Relaxed structures: amorphous Ge8Se77S15

A learned potential made each cell by melting and quenching, and DFT then relaxed it at 0 K.

A cell of the glass, with its volume free (8 Ge, 15 S and 77 Se atoms), relaxed in r2SCAN+rVV10:
100
Lattice="14.3906 0 0 0 14.3906 0 0 0 14.3906" pbc="T T T"
S 9.794 5.922 0.054
Se 12.473 0.201 0.433
S 13.959 10.186 0.369
Se 8.934 2.449 0.594
Se 7.389 12.381 0.572
Se 11.112 12.749 0.952
S 10.1 9.286 1.234
Se 10.335 4.215 1.335
Se 7.172 6.876 1.402
Se 0.184 14.065 1.393
Se 2.327 2.121 1.482
Se 6.892 3.031 1.548
Se 3.626 4.124 1.7
S 6.668 13.777 2.035
Se 4.493 13.205 2.156
Se 1.533 7.649 2.252
Se 4.686 9.278 2.277
Ge 8.286 8.696 2.445
Ge 0.418 9.733 2.398
Se 12.337 6.328 2.81
Se 5.252 7.052 2.751
Se 3.37 0.631 3.03
Ge 11.271 8.452 2.984
Se 6.625 10.273 3.168
S 1.66 11.383 3.331
Se 10.984 12.657 3.289
Se 7.3 2.297 3.829
Se 12.924 9.948 3.831
S 9.529 14.256 3.887
Se 13.528 0.387 4.376
Se 11.522 3.182 4.461
Se 9.438 8.33 4.489
Se 11.439 5.418 4.883
Se 13.839 2.58 5.01
Se 5.903 3.591 5.095
Se 8.012 13.196 5.118
Se 7.421 5.478 5.321
Se 2.586 6.562 5.352
Se 1.697 10.762 5.473
S 2.692 2.119 5.818
Se 6.036 7.312 5.79
Se 0.395 6.138 5.869
S 4.803 12.382 6.05
Se 3.925 10.341 6.059
S 12.376 14.119 6.243
Se 10.988 10.921 6.432
Se 2.044 0.166 6.503
S 3.65 5.121 6.882
Se 11.656 8.746 6.924
Se 12.971 12.208 7.066
Se 8.197 14.289 7.222
Se 7.856 9.744 7.325
Se 9.415 3.791 7.357
Se 2.244 3.644 7.496
Se 3.872 13.551 7.658
Se 14.382 7.325 7.89
Se 6.47 7.917 8.051
S 10.032 13.534 8.13
Se 11.085 2.41 8.315
S 5.388 2.099 8.691
Se 10.367 7.909 8.742
Se 12.803 3.915 8.8
Se 14.238 0.212 9.095
Se 5.819 4.269 9.066
Se 3.343 7.497 9.21
Se 1.765 10.89 9.161
Ge 8.136 3.846 9.359
Ge 7.918 10.817 9.434
Se 1.315 6.34 9.58
S 6.081 12.037 9.624
Se 13.957 10.372 9.809
Se 9.811 12.14 9.882
Se 8.272 1.56 10.186
Se 12.147 7.487 10.24
S 6.06 1.328 10.43
Se 3.124 9.461 10.466
Se 1.595 0.642 10.567
Se 12.58 13.828 10.607
Se 8.949 5.445 10.941
Se 12.54 4.504 11.056
Se 1.222 2.842 11.334
Se 8.176 9.37 11.333
Se 13.534 11.914 11.54
Se 6.886 6.154 11.809
Se 3.617 12.757 11.793
Ge 5.917 12.115 11.854
Se 13.445 2.651 12.233
S 4.249 3.584 12.324
Se 11.681 8.363 12.41
Se 6.235 9.858 12.594
Se 7.489 13.558 12.876
Se 6.273 4.165 12.981
Se 1.133 9.568 13.311
Se 3.249 0.026 13.43
Se 0.887 5.375 13.598
Se 4.036 7.104 13.655
Se 11.894 6.518 13.782
Ge 3.228 4.873 13.86
Ge 1.773 7.492 14.265
Se 1.601 12.899 14.363

A cell of the glass, with its volume free (8 Ge, 15 S and 77 Se atoms), relaxed in r2SCAN+rVV10:
100
Lattice="14.3602 0 0 0 14.3602 0 0 0 14.3602" pbc="T T T"
Se 0.981 1.165 0.422
Se 6.564 2.476 0.593
Ge 4.653 5.714 0.84
Se 10.576 5.83 1.091
Se 6.484 13.348 1.548
Se 3.323 3.87 1.558
S 10.885 12.81 1.566
S 9.857 9.707 1.846
Se 3.15 10.163 2.011
Se 8.585 6.518 2.136
Se 5.244 9.229 2.217
Se 12.413 14.237 2.209
S 11.486 4.242 2.377
Se 0.646 6.773 2.421
Se 13.494 10.183 2.571
Se 5.105 6.957 2.838
Ge 11.33 11.048 2.885
Se 0.223 2.982 3.118
Se 8.56 3.327 3.085
Ge 1.801 4.809 3.136
Se 7.489 12.141 3.328
Se 9.094 0.976 3.472
Se 9.288 8.317 3.503
Se 0.548 11.861 3.6
Se 6.316 3.274 3.782
Se 11.261 0.71 4.195
Se 11.869 5.166 4.322
Se 2.355 10.613 4.292
Se 2.447 0.421 4.381
Se 0.178 7.46 4.672
S 0.715 1.746 4.847
Se 5.635 11.975 4.811
S 2.59 5.07 5.233
Se 10.71 11.39 5.186
Se 2.347 7.283 5.421
Se 5.573 9.802 5.598
Se 10.339 3.981 5.788
Se 3.937 1.057 6.072
Se 6.326 3.774 6.087
Se 7.987 7.082 6.202
Se 5.904 6.06 6.35
Se 12.068 9.864 6.343
Se 13.718 13.517 6.366
Se 7.526 0.23 6.836
Se 13.93 4.583 6.98
Se 10.57 0.958 7.245
S 6.764 9.985 7.53
Ge 13.517 11.422 7.494
Ge 11.653 4.572 7.669
S 1.302 10.783 7.728
S 9.232 13.505 7.67
Se 3.318 14.085 7.928
Se 12.737 0.565 7.989
S 10.891 6.676 8.149
Se 8.771 6.161 8.271
Se 6.045 11.802 8.504
Se 6.331 1.143 8.64
Se 2.831 5.738 8.737
Ge 0.469 5.697 8.861
Se 13.762 7.813 9.041
Se 3.41 8.047 8.986
S 7.884 2.779 9.05
Ge 1.32 9.163 9.286
Se 2.228 1.086 9.503
S 12.435 11.603 9.468
Se 11.29 3.201 9.603
Se 9.769 9.306 9.838
Se 4.178 11.225 9.832
Se 3.934 2.243 10.615
Se 5.685 5.245 10.605
S 13.604 12.858 10.623
S 0.205 4.382 10.663
Se 6.626 7.344 10.875
Se 7.412 3.622 10.988
Se 12.411 4.68 11.071
Se 8.532 10.704 11.106
Se 9.664 14.19 11.107
Se 10.014 7.305 11.38
Se 1.629 9.922 11.508
S 5.047 10.172 11.636
Se 5.14 0.631 11.897
Ge 14.169 11.295 12.156
Se 10.032 12.162 12.265
Se 8.626 1.146 12.719
Se 14.191 6.814 12.712
Se 12.336 9.907 12.798
Se 12.204 1.061 12.855
Se 6.706 7.783 13.158
Se 9.239 8.076 13.312
Se 4.494 11.23 13.434
Se 1.84 13.853 13.388
Se 13.917 2.514 13.456
Se 3.453 6.909 13.539
Se 1.398 5.644 13.92
Se 6.691 12.175 13.926
Se 4.672 1.342 14.074
S 0.604 12.134 14.079
Se 6.614 4.717 14.183
Se 13.618 8.6 14.247
Se 10.397 1.366 14.358

A cell of the glass, with its volume free (8 Ge, 15 S and 77 Se atoms), relaxed in r2SCAN+rVV10:
100
Lattice="14.424 0 0 0 14.424 0 0 0 14.424" pbc="T T T"
Se 0.167 6.178 0.104
Se 4.21 9.57 0.13
Se 8.058 6.504 0.366
Se 12.413 11.878 0.445
Se 5.114 13.788 0.461
Se 8.672 0.249 0.674
Se 7.255 12.805 0.68
Se 10.542 4.617 1.22
Se 6.07 5.64 1.285
Se 14.182 3.028 1.435
Se 6.607 3.279 1.35
Se 3.187 4.292 1.484
Se 5.162 10.6 2.097
Se 0.883 13.675 2.055
Se 8.351 9.313 2.265
Ge 12.165 3.542 2.568
Se 2.097 6.141 2.625
S 6.284 8.791 2.636
Se 11.822 11.984 2.715
Se 13.711 8.613 2.759
Ge 0.483 1.402 3.032
Se 11.366 1.391 3.191
Se 9.385 5.086 3.249
Se 11.741 9.703 3.338
Se 4.225 1.091 3.451
Se 6.061 2.583 3.531
Se 2.631 9.661 3.734
S 0.656 12.586 3.986
S 10.889 6.333 4.203
S 8.735 10.518 4.245
Se 6.841 13.534 4.237
Se 2.289 2.057 4.46
Se 12.571 4.893 4.54
S 3.278 5.816 4.46
Se 0.73 8.598 4.623
Se 13.183 1.246 4.683
Se 2.575 11.84 4.702
Se 6.816 11.225 4.865
Se 6.945 5.668 5.479
Se 7.757 7.91 5.543
Se 10.41 13.506 5.584
Se 2.025 4.828 5.976
Se 10.485 2.855 6.241
Se 5.665 14.187 6.162
Se 9.44 0.839 6.873
S 5.285 5.691 6.898
Se 11.019 11.777 6.955
Se 12.566 7.506 7.107
Se 0.067 14.22 7.199
Se 13.391 11.268 7.5
Se 1.852 6.616 7.562
Ge 7.552 8.202 7.885
S 6.956 13.646 7.924
S 2.353 11.369 8.045
Se 2.259 13.55 7.958
Se 4.759 2.164 8.245
Se 11.44 3.708 8.173
Se 7.039 2.716 8.335
Se 13.69 3.005 8.308
Se 14.122 6.271 8.361
Se 12.454 9.395 8.523
S 5.466 8.711 8.573
Ge 6.473 4.998 8.667
Se 8.633 10.162 8.652
S 13.447 0.837 8.831
Se 8.421 6.27 8.96
Se 5.602 12.67 9.349
Ge 6.477 10.441 9.616
Se 2.509 10.938 10.25
S 1.322 8.984 10.29
Se 11.772 12.282 10.338
Ge 4.365 2.957 10.446
Se 2.006 2.909 10.486
Se 5.067 5.214 10.571
Se 11.029 6.809 10.745
Se 8.794 14.322 10.913
S 11.371 3.028 11.345
S 9.85 12.471 11.457
Se 0.567 13.473 11.638
Se 10.193 4.924 11.815
Se 2.306 7.748 11.786
S 13.446 11.968 11.825
Se 6.529 10.307 11.999
Se 12.635 7.903 12.097
Se 5.4 1.709 12.211
Se 8.313 8.774 12.159
Se 7.396 3.002 12.443
S 7.574 6.769 12.614
Se 14.095 4.754 12.746
Ge 1.784 3.582 12.759
Ge 8.923 1.182 12.9
Se 4.241 12.879 12.896
Se 14.312 0.693 13.293
Se 11.152 2.016 13.263
Se 3.541 4.942 13.689
Se 0.961 8.281 13.688
Se 2.797 11.258 13.859
Se 1.979 1.492 13.961
Se 10.721 10.515 13.982
Se 11.591 8.333 14.151

A cell of the glass, with its volume free (8 Ge, 15 S and 77 Se atoms), relaxed in r2SCAN+rVV10:
100
Lattice="14.4929 0 0 0 14.4929 0 0 0 14.4929" pbc="T T T"
Se 9.73 6.618 0.581
Se 13.063 0.745 0.706
Se 12.394 2.994 0.727
Se 12.734 12.218 0.718
S 13.938 7.229 0.803
Se 4.68 9.862 0.915
Se 2.486 10.606 0.917
Se 2.146 5.194 0.99
Se 12.381 8.706 1.141
Se 7.526 2.564 1.305
S 13.625 10.482 1.713
Se 8.77 8.436 1.795
Se 2.608 12.637 2.144
Se 3.919 1.696 2.161
Se 11.089 5.629 2.208
Se 5.752 6.643 2.222
Se 0.95 3.722 2.424
Se 14.457 0.732 2.643
Se 9.481 2.414 2.653
Se 4.165 8.267 2.658
S 10.267 13.645 2.926
Ge 6.027 2.266 3.117
Se 9.761 11.487 3.081
S 7.551 7.38 3.282
S 9.669 4.447 3.428
Se 7.475 11.531 3.428
Se 2.576 2.708 3.802
Se 3.849 12.009 4.024
Se 13.595 13.53 4.022
Se 6.482 0.338 4.49
Se 0.924 6.904 4.616
Se 5.914 4.11 4.666
Se 11.447 14.279 4.682
Se 12.837 3.908 4.986
Se 3.12 6.104 5.045
Se 2.446 10.505 5.146
Se 13.366 9.366 5.328
Se 10.221 7.384 5.478
S 4.779 0.969 5.762
Se 7.103 11.198 5.791
Ge 14.431 5.295 6.11
Se 8.987 1.36 6.227
Se 11.788 10.927 6.292
Se 5.495 2.826 6.658
Se 11.142 3.966 6.686
Se 5.453 8.558 6.681
Se 8.643 6.252 6.793
Ge 12.12 7.996 6.835
Se 1.38 11.79 6.815
Se 1.756 4.04 7.048
Se 14.404 0.839 7.142
Se 3.758 6.965 7.149
Se 8.709 12.275 7.056
S 10.84 1.98 7.46
Se 7.953 14.418 7.729
Se 7.298 7.809 7.929
Se 13.457 6.419 7.985
S 11.672 9.738 8.206
Se 0.304 2.813 8.429
Se 2.285 10.879 8.773
S 0.014 13.98 8.88
S 1.037 9.086 9.091
S 11.17 13.161 9.28
Se 5.353 12.638 9.601
Se 7.185 4.303 9.727
Se 11.963 4.394 10.105
Se 12.808 0.004 10.158
S 4.407 1.764 10.178
S 1.889 6.203 10.533
Se 13.951 9.61 10.549
Se 3.975 6.923 10.551
Se 9.494 7.082 10.669
Se 9.84 12.618 10.858
Se 7.313 9.589 11.002
Ge 5.348 14.455 11.108
Se 10.563 2.642 11.176
Ge 6.137 2.8 11.174
Se 2.044 4.155 11.313
Se 11.588 6.222 11.418
Ge 5.551 11.109 11.42
Ge 8.218 5.315 11.605
Se 7.462 0.876 11.656
S 3.517 10.209 11.754
Se 10.715 10.505 11.761
Se 1.329 0.66 11.932
Se 4.121 8.227 12.51
Se 0.496 9.264 12.625
Se 1.097 12.962 12.734
Se 9.562 3.807 12.898
Se 13.321 12.372 12.926
Se 14.422 7.018 13.109
Se 5.437 3.82 13.238
Se 6.539 5.924 13.179
Se 4.443 13.667 13.177
Se 13.493 3.804 13.299
Se 7.613 9.131 13.274
S 6.132 12.244 13.283
Ge 1.362 3.906 13.62
Se 9.597 10.536 13.737
Se 2.298 1.712 13.841

A cell of the glass, with its volume free (8 Ge, 15 S and 77 Se atoms), relaxed in r2SCAN+rVV10:
100
Lattice="14.4151 0 0 0 14.4151 0 0 0 14.4151" pbc="T T T"
Se 6.231 1.835 0.003
Se 12.091 9.587 0.17
Se 2.329 1.368 0.432
Se 8.508 9.477 0.406
Se 10.691 13.636 0.402
Se 11.503 1.477 0.521
Se 5.381 11.935 0.509
Se 14.051 4.373 0.926
Se 7.672 5.813 0.862
Se 5.614 9.704 1.441
Ge 13.858 10.609 1.406
Ge 8.61 13.795 1.55
S 1.784 13.92 1.525
Se 7.847 1.634 1.709
Se 12.7 6.125 1.732
Se 8.936 7.479 1.821
Se 3.375 9.664 2.234
Se 4.312 4.138 2.385
S 13.32 12.41 2.622
Se 10.973 4.932 2.724
Se 0.746 3.587 2.818
Se 0.334 9.064 2.964
Se 9.863 10.833 3.126
Se 2.451 5.168 3.326
Ge 2.974 14.01 3.438
Se 5.139 13.011 3.492
Se 11.282 1.303 3.738
Se 8.622 12.732 3.693
S 4.856 2.648 3.985
Ge 12.025 11.286 4.038
Se 12.711 8.992 4.176
Se 8.176 3.952 4.444
S 3.652 9.785 4.42
Se 13.399 0.754 4.498
Se 2.982 1.721 4.595
Se 6.575 7.895 4.703
S 1.653 12.762 4.776
Se 11.629 4.678 4.99
S 8.269 1.709 5.079
Se 4.19 7.784 5.091
S 7.009 9.915 5.344
S 10.097 1.251 5.693
Se 5.244 13.394 5.848
Se 14.18 2.496 5.919
Se 9.473 5.134 5.947
S 11.973 12.248 6.05
Se 14.256 6.507 6.164
Se 5.4 4.671 6.444
S 10.409 9.113 6.517
Ge 3.02 12.796 6.545
Se 1.497 8.011 6.697
Se 10.083 11.25 6.799
Se 0.518 10.193 7.06
Se 3.31 4.677 7.52
Se 7.357 9.922 7.532
Se 6.77 6.156 7.692
Se 2.462 0.275 7.919
Se 2.626 10.864 7.923
Se 13.738 1.507 7.969
Se 8.185 14.223 7.956
Se 13.62 5.725 8.297
Se 11.345 6.311 8.5
Se 5.854 11.579 8.504
S 6.59 1.164 8.617
Se 11.661 2.529 8.645
Se 11.281 8.633 8.576
Se 3.629 3.221 9.344
Se 7.381 4.734 9.457
Se 9.784 14.21 9.627
Se 5.108 0.046 9.855
Se 1.642 13.51 9.898
Se 13.286 11.439 10.272
Se 2.437 6.578 10.493
S 12.252 3.316 10.577
Se 4.631 8.914 10.596
Se 6.248 10.635 10.618
Se 13.569 9.155 10.804
Se 9.517 12.119 10.819
Ge 4.028 4.855 11.029
Se 6.291 5.636 11.302
Se 9.04 8.493 11.315
Se 1.383 0.771 11.433
Se 12.263 1.197 11.464
Se 6.53 13.882 11.663
Se 11.644 12.214 11.762
S 9.668 5.116 12.205
Se 10.649 7.099 12.276
Se 3.158 9.803 12.285
Se 7.349 1.56 12.366
Ge 2.463 7.56 12.658
Se 3.372 0.725 12.863
Se 7.353 8.64 13.024
Ge 13.964 9.341 13.126
Se 3.454 4.207 13.27
S 13.124 1.221 13.463
S 0.48 7.384 13.677
Se 4.094 6.386 13.952
Se 0.836 11.179 13.967
Se 9.339 4.454 14.264
Se 7.543 12.52 14.259

A cell of the glass, with its volume free (8 Ge, 15 S and 77 Se atoms), relaxed in r2SCAN+rVV10:
100
Lattice="14.416 0 0 0 14.416 0 0 0 14.416" pbc="T T T"
Se 14.043 12.868 0.131
Se 10.604 11.072 0.167
Se 1.03 2.861 0.309
Se 14.305 9.833 0.471
Se 9.165 7.56 0.584
Se 11.974 9.186 0.636
Se 5.399 10.288 0.629
Se 3.175 11.191 0.571
Se 1.949 4.956 1.171
Se 7.682 4.637 1.556
Se 10.568 2.064 1.663
Se 12.524 12.876 1.856
Se 6.763 11.572 2.059
Se 14.386 2.245 2.295
Se 12.34 3.452 2.255
S 13.534 6.674 2.302
Ge 0.229 8.661 2.521
Se 5.044 0.343 2.58
S 4.788 2.547 2.618
Se 2.776 14.208 2.728
Se 2.523 8.053 2.817
Se 9.228 5.024 3.284
Se 5.889 6.865 3.453
S 9.014 9.101 3.569
S 3.389 9.951 3.555
Se 14.156 12.939 3.621
Se 12.127 6.79 4.046
Se 7.247 10.377 4.039
Ge 8.171 7.04 4.088
Se 8.151 1.511 4.493
Se 13.873 9.755 4.494
Ge 3.761 2.647 4.616
Se 2.781 4.808 4.725
Se 8.261 13.623 4.685
S 11.775 0.764 4.836
Se 2.356 0.741 4.862
Se 12.634 13.226 5.373
Se 13.673 7.643 5.568
Se 5.21 7.69 5.575
Se 3.16 9.97 5.753
S 14.204 3.364 5.979
Se 1.791 11.905 6.087
Se 6.405 13.206 6.102
Se 6.271 4.158 6.242
Ge 4.39 5.584 6.285
S 5.05 2.327 6.423
Se 10.542 3.706 6.39
S 8.372 6.96 6.381
Ge 12.359 2.19 6.486
S 10.338 7.461 6.549
Se 10.534 9.712 6.49
Se 8.885 2.095 6.679
Se 3.073 13.058 7.64
S 1.503 6.255 7.677
Se 7.587 9.908 7.701
Se 1.002 3.017 7.821
Se 13.693 10.589 7.876
Ge 7.587 12.287 7.985
Se 9.828 13.166 8.076
Se 0.473 0.754 8.156
Se 3.576 5.777 8.487
Se 12.565 1.095 8.58
Ge 11.524 9.991 8.679
Se 5.575 9.558 8.871
Se 7.706 3.91 9.138
Se 0.391 6.603 9.51
Se 14.401 12.204 9.522
Se 2.279 11.891 9.594
Se 11.223 7.913 9.778
Se 10.539 11.839 9.884
Se 6.223 12.708 9.942
Se 11.081 4.543 9.952
Se 1.212 8.729 10.14
Se 9.428 2.83 10.343
Se 8.047 7.271 10.406
Se 6.582 5.359 10.583
Se 6.981 0.342 10.831
Se 6.572 8.943 10.973
Se 4.251 3.215 11.149
Se 12.902 3.851 11.187
Se 3.262 8.25 11.182
S 1.937 0.748 11.605
S 14.316 0.262 11.679
Se 2.229 4.261 11.812
Se 11.797 8.363 12.067
S 13.597 7.11 12.456
Se 9.29 10.315 12.791
Se 3.115 11.916 12.783
Se 10.17 0.172 12.935
Se 7.875 14.11 12.915
Se 12.874 5.157 13.158
Se 5.194 2.968 13.276
Se 2.974 14.301 13.276
Se 2.927 7.949 13.494
Ge 3.085 5.575 13.629
Se 13.641 0.719 13.696
Se 10.219 2.392 13.748
S 5.295 5.123 13.732
S 7.903 8.972 13.94
Se 8.94 5.382 14.111
